Relaxed surfaces of Rb2Ca2S3O12 (P213)

Miller indices refer to the conventional cell with roughly a = 10.6 Å. A slab's termination, or an adsorbate's site, needn't be the most stable one. Unless it was free, the lattice is the bulk crystal's, which may come from another functional.

A (100) slab (8 Ca, 48 O, 8 Rb and 12 S atoms), relaxed in r2SCAN with the first 38 atoms held:
76
Lattice="10.6088 0 0 0 10.6088 0 0 0 29.5375" pbc="T T F"
O 4.313 1.514 12.152
O 5.412 4.588 12.222
O 10.215 3.302 12.414
S 6.626 5.416 12.396
Rb 7.264 1.96 12.809
O 2.95 10.215 12.767
O -0.001 0.984 12.949
Ca 3.511 3.511 12.975
O 7.921 9.617 13.254
S 0.112 2.373 13.447
O 1.514 2.687 13.777
O 7.124 5.304 13.785
Ca 0.971 9.638 13.798
O 2.758 5.412 14.052
Rb 10.079 5.834 14.239
O 2.002 7.659 14.375
O 9.892 2.547 14.661
S 8.236 9.287 14.657
O 4.321 7.124 14.768
O 9.625 8.789 14.77
O 4.588 2.758 14.877
S 2.931 6.626 14.881
O 7.307 8.254 15.163
Rb 4.775 10.079 15.298
O 8.062 10.501 15.485
Ca 6.275 6.275 15.74
O 1.82 0.001 15.752
O 6.819 2.617 15.76
S 5.416 2.931 16.091
O 2.617 6.296 16.283
Ca 8.815 1.794 16.563
O 5.304 4.321 16.589
Rb 1.96 3.344 16.729
O 8.254 5.698 16.771
O 4.91 2.002 17.123
S 1.322 10.497 17.142
O 0.108 0.716 17.315
O 9.617 3.79 17.386
O 8.661 0.708 8.166
Rb 0.948 10.433 8.847
S 8.586 1.326 9.476
O 7.752 2.559 9.542
O 0.892 7.858 9.802
O 9.957 1.789 9.908
O 3.31 0.098 10.426
Ca 9.393 3.993 10.443
O 8.06 0.35 10.484
O 9.158 7.864 10.483
S 10.534 7.421 10.817
O 10.559 5.929 10.902
Ca 7.288 8.946 11.238
O 7.67 4.89 11.503
Rb 3.328 7.472 11.595
S 3.915 0.135 11.751
O 5.135 9.875 11.794
O 6.324 6.826 12.041
O 0.317 7.972 12.142
O 5.621 7.941 17.395
O 1.02 9.087 17.497
O 10.439 6.038 17.744
S 9.219 5.169 17.786
Rb 8.633 8.441 17.942
O 2.366 0.415 18.035
Ca 1.984 6.967 18.3
O 5.255 9.984 18.635
S 5.23 8.492 18.721
Ca 4.088 1.311 19.095
O 2.755 4.954 19.053
O 8.614 5.206 19.111
O 3.853 8.049 19.054
O 4.653 3.515 19.63
O 6.196 8.056 19.736
O 2.447 2.746 19.995
S 3.281 3.979 20.062
Rb 6.252 5.481 20.691
O 3.357 4.596 21.371

A (110) slab (16 Ca, 96 O, 16 Rb and 24 S atoms), relaxed in r2SCAN with the first 90 atoms held:
152
Lattice="10.6088 0 0 0 15.0031 0 0 0 33.0946" pbc="T T F"
O 1.514 6.352 12.12
Ca 3.511 7.502 12.135
O 5.412 8.796 12.364
S 1.322 1.994 12.52
O 9.892 5.628 12.646
O 5.305 0.591 12.69
O 0.716 12.977 12.798
O 6.021 13.279 12.795
O 4.588 5.625 12.947
O 0.001 10.661 12.903
S 6.626 9.259 13.073
O 0.108 2.457 13.229
O 2.354 1.694 13.535
Ca 8.815 3.751 13.458
O 6.819 4.9 13.473
S 10.497 11.996 13.534
O 9.094 12.452 13.523
Rb 3.344 11.252 13.693
O 6.296 10.473 13.842
S 5.416 4.889 13.928
O 4.91 3.502 14.002
O 7.124 8.196 13.976
O 2.758 8.084 14.242
O 7.992 1.772 14.302
Ca 4.333 1.373 14.672
Rb 1.96 4.73 14.672
Rb 10.079 8.25 14.672
Ca 7.098 12.466 14.672
O 0.394 11.923 14.921
O 5.304 5.519 15.263
O 7.851 14.573 15.255
Rb 0.529 0 15.42
O 3.485 14.307 15.367
S 7.678 1.014 15.527
O 9.617 4.58 15.452
S 2.931 8.357 15.686
O 6.288 1.286 15.959
Ca 6.275 7.502 16.045
O 4.321 8.789 15.958
O 5.197 12.696 15.966
O 2.002 9.445 16.058
O 8.254 6.364 16.366
O 2.617 7.132 16.444
S 3.983 13.404 16.429
O 3.302 2.365 16.479
O 8.607 1.386 16.615
S 9.287 5.35 16.665
O 7.921 11.622 16.651
O 2.95 12.389 16.728
O 7.307 9.309 17.036
Ca 0.971 11.252 17.05
O 0.984 2.465 17.135
O 10.501 6.058 17.128
O 9.625 9.965 17.136
S 8.236 10.397 17.409
S 2.373 2.737 17.567
O 4.313 14.174 17.643
Rb 5.834 3.751 17.674
O 8.789 4.447 17.728
O 2.547 4.181 17.84
O -0.001 13.235 17.831
O 5.698 6.831 18.174
Ca 9.638 2.378 18.423
Ca 1.794 6.288 18.423
Rb 4.775 10.504 18.423
Rb 7.264 14.024 18.423
O 2.687 1.979 18.792
O 8.062 10.67 18.853
O 10.215 0.249 19.093
O 1.82 10.557 19.119
S 0.112 13.865 19.166
O 0.992 8.281 19.252
Rb 8.649 7.502 19.402
Ca 3.511 0 19.637
O 7.659 2.056 19.56
O 3.79 6.302 19.572
S 5.192 6.758 19.561
O 1.514 13.854 19.622
O 5.412 1.294 19.866
S 1.322 9.495 20.022
O 9.892 13.129 20.147
O 5.305 8.093 20.191
O 0.716 5.475 20.3
O 6.021 5.777 20.296
O 0.001 3.16 20.405
O 4.588 13.126 20.449
S 6.626 1.757 20.574
O 0.108 9.958 20.73
Ca 8.815 11.252 20.96
O 6.819 12.402 20.974
O 8.649 13.345 8.152
O 8.204 3.782 9.1
Ca 7.203 14.932 9.166
O 8.877 11.245 9.393
S 9.07 12.712 9.421
O 6.493 2.099 9.497
O 3.592 9.618 9.47
O 1.188 10.049 9.707
O 8.755 1.477 9.798
O 10.467 13.044 9.762
S 7.835 2.653 9.923
O 10.547 5.856 10.314
S 2.531 10.177 10.303
Rb 5.861 11.234 10.389
O 8.152 13.269 10.465
O 2.813 11.628 10.576
O 5.539 14.321 10.646
Rb 7.692 6.035 10.725
Ca 9.879 9.826 10.938
Ca 1.74 13.648 10.962
Rb 4.498 2.952 11.181
O 7.749 3.054 11.361
O 1.801 3.018 11.607
S 0.109 6.377 11.65
O 2.523 9.476 11.626
O 10.209 7.788 11.716
O 1.018 0.723 11.796
O 7.66 9.566 12.048
S 5.152 14.253 12.084
O 3.743 13.822 12.158
Rb 8.923 0.107 12.333
Rb 3.619 3.643 20.761
O 9.048 4.932 20.937
S 10.457 4.501 21.011
O 2.355 9.188 21.046
O 6.322 3.028 21.299
O 4.905 10.966 21.379
S 5.413 12.377 21.445
O 7.106 0.733 21.487
O 7.827 9.278 21.469
O 2.445 0.697 21.734
Rb 9.802 0.799 21.913
Ca 7.045 5.106 22.133
Ca 4.574 8.928 22.157
O 0.234 4.433 22.448
Rb 2.387 12.718 22.37
O 8.118 7.126 22.519
O 2.847 5.484 22.63
Rb 0.556 7.52 22.706
S 7.835 8.577 22.791
O 5.243 12.898 22.781
S 2.53 1.098 23.172
O 3.45 2.273 23.297
O 5.163 5.71 23.332
O 6.492 8.705 23.388
O 1.188 1.651 23.597
O 8.896 9.136 23.625
S 3.766 6.042 23.674
O 3.573 7.508 23.701
Ca 1.898 3.821 23.928
O 2.899 14.972 23.995
O 3.345 5.409 24.943
